Relaxed crystal structures

CsHAs2O6 (I-4), relaxed in r2SCAN:
{"group": "I-4", "cell": {"a": 8.085, "c": 13.6}, "sites": [["Cs", "2b", 0, 0, 0.5], ["Cs", "2c", 0, 0.5, 0.25], ["H", "4f", 0, 0.5, 0.8859], ["As", "8g", 0.06, 0.2686, -0.0118], ["O", "8g", 0.1672, 0.3824, 0.0634], ["O", "8g", -0.0169, 0.3514, 0.886], ["O", "8g", 0.9025, 0.1727, 0.0574]]}

CsLiAs2O6 (P1), relaxed in r2SCAN:
{"group": "P1", "cell": {"a": 8.41, "b": 7.092, "c": 5.866, "alpha": 107, "beta": 91.59, "gamma": 88.57}, "sites": [["Cs", "1a", 0, 0.6, 0.6], ["Cs", "1a", 0.4995, 0.0878, 0.5309], ["Li", "1a", 0.8765, 0.9763, 0.2378], ["Li", "1a", 0.4289, 0.6805, 0.7655], ["As", "1a", 0.2161, 0.0653, 0.0515], ["As", "1a", 0.8972, 0.1612, 0.8173], ["As", "1a", 0.705, 0.5548, 0.056], ["As", "1a", 0.3652, 0.4995, 0.1873], ["O", "1a", 0.1066, 0.1316, 0.8234], ["O", "1a", 0.8106, 0.0015, 0.9232], ["O", "1a", 0.1037, 0.9651, 0.2043], ["O", "1a", 0.2679, 0.3007, 0.2456], ["O", "1a", 0.8773, 0.3999, 0.0258], ["O", "1a", 0.8524, 0.1768, 0.5498], ["O", "1a", 0.6419, 0.5689, 0.7946], ["O", "1a", 0.3044, 0.5285, 0.9317], ["O", "1a", 0.5673, 0.4127, 0.159], ["O", "1a", 0.7567, 0.7514, 0.2711], ["O", "1a", 0.3816, 0.9572, -0.0642], ["O", "1a", 0.3513, 0.6718, 0.4434]]}

CsNaAs2O6 (C2), relaxed in r2SCAN:
{"group": "C2", "cell": {"a": 11.233, "b": 4.566, "c": 7.61, "beta": 98.08}, "sites": [["Cs", "2b", 0, 0.545, 0.5], ["Na", "2a", 0, 0.0399, 0], ["As", "4c", 0.7527, 0.1569, 0.1442], ["O", "4c", 0.8726, 0.0107, 0.2581], ["O", "4c", 0.6432, 0.3264, 0.2226], ["O", "4c", 0.8226, 0.3946, 0.0031]]}

CsLiAs2O6 (C2), relaxed in r2SCAN:
{"group": "C2", "cell": {"a": 12.532, "b": 4.277, "c": 6.931, "beta": 103.03}, "sites": [["Cs", "2b", 0, 0.77, 0.5], ["Li", "2a", 0, -0.0266, 0], ["As", "4c", 0.8365, 0.4673, -0.0042], ["O", "4c", 0.9221, 0.2521, 0.1577], ["O", "4c", 0.8841, 0.6888, 0.8413], ["O", "4c", 0.768, 0.7179, 0.1343]]}

CsNaAs2O6 (P1), relaxed in r2SCAN:
{"group": "P1", "cell": {"a": 8.78, "b": 8.061, "c": 6.036, "alpha": 111.12, "beta": 91.05, "gamma": 71.48}, "sites": [["Cs", "1a", 0, 0.6, 0.6], ["Cs", "1a", 0.6725, 0.1416, 0.4047], ["Na", "1a", 1.2253, 0.9975, 0.352], ["Na", "1a", 0.3867, 0.7393, 0.7656], ["As", "1a", 0.3692, 0.1384, -0.1139], ["As", "1a", 1.0299, 0.1675, 0.9604], ["As", "1a", 0.7378, 0.542, 0.0096], ["As", "1a", 0.4099, 0.5274, 0.1812], ["O", "1a", 0.1641, 0.2877, 0.9306], ["O", "1a", 1.0978, -0.0424, 0.7443], ["O", "1a", 0.0018, 1.1914, 0.2403], ["O", "1a", 0.3958, 0.0386, 0.0843], ["O", "1a", 0.6066, 0.5374, 0.2245], ["O", "1a", 0.8549, 0.2956, 0.874], ["O", "1a", 0.6461, 0.5757, 0.7834], ["O", "1a", 0.2985, 0.6896, 1.0881], ["O", "1a", 0.4678, 0.3053, -0.0616], ["O", "1a", 0.8503, 0.6638, 0.1542], ["O", "1a", 0.4239, 0.9992, 0.6046], ["O", "1a", 0.3501, 0.5073, 0.4228]]}

CsLiAs2O6 (P1), relaxed in r2SCAN:
{"group": "P1", "cell": {"a": 8.64, "b": 7.889, "c": 5.93, "alpha": 114.95, "beta": 96.24, "gamma": 74.4}, "sites": [["Cs", "1a", 0, 0.6, 0.6], ["Cs", "1a", 0.6767, 0.1421, 0.3509], ["Li", "1a", 0.2343, 1.0035, 0.2021], ["Li", "1a", 0.3987, 0.7263, 0.7517], ["As", "1a", 0.32, 0.1646, 0.7986], ["As", "1a", -0.01, 0.1753, 0.9118], ["As", "1a", 0.7134, 0.5762, 0.0089], ["As", "1a", 0.3806, 0.5806, 0.1685], ["O", "1a", 0.1217, 0.308, 0.884], ["O", "1a", -0.0031, 0.9844, 0.6532], ["O", "1a", 0.0205, 0.1664, 0.186], ["O", "1a", 0.3601, 0.0102, -0.07], ["O", "1a", 0.5778, 0.6093, 0.2356], ["O", "1a", 0.799, 0.3257, 0.9118], ["O", "1a", 0.6176, 0.5922, 0.7612], ["O", "1a", 0.2836, 0.7146, 0.0217], ["O", "1a", 0.4332, 0.336, 0.951], ["O", "1a", 0.8437, 0.702, 0.1516], ["O", "1a", 0.3544, 1.0871, 0.5016], ["O", "1a", 0.3135, 0.5972, 0.4256]]}

CsAgAs2O6 (P1), relaxed in r2SCAN:
{"group": "P1", "cell": {"a": 6.087, "b": 6.316, "c": 5.038, "alpha": 108.66, "beta": 92.23, "gamma": 100.49}, "sites": [["Cs", "1a", 0.594, 0.692, 0.657], ["Ag", "1a", 0.2551, 0.9014, 0.2441], ["As", "1a", 0.1366, 0.2877, 0.9139], ["As", "1a", 0.8256, 0.153, 0.3445], ["O", "1a", 0.2045, 0.0359, 0.8222], ["O", "1a", 0.8834, 0.2773, 0.0812], ["O", "1a", 0.8721, 0.8914, 0.2512], ["O", "1a", 0.5732, 0.1867, 0.4288], ["O", "1a", 0.3156, 0.5256, 0.0886], ["O", "1a", 0.0304, 0.3447, 0.6151]]}
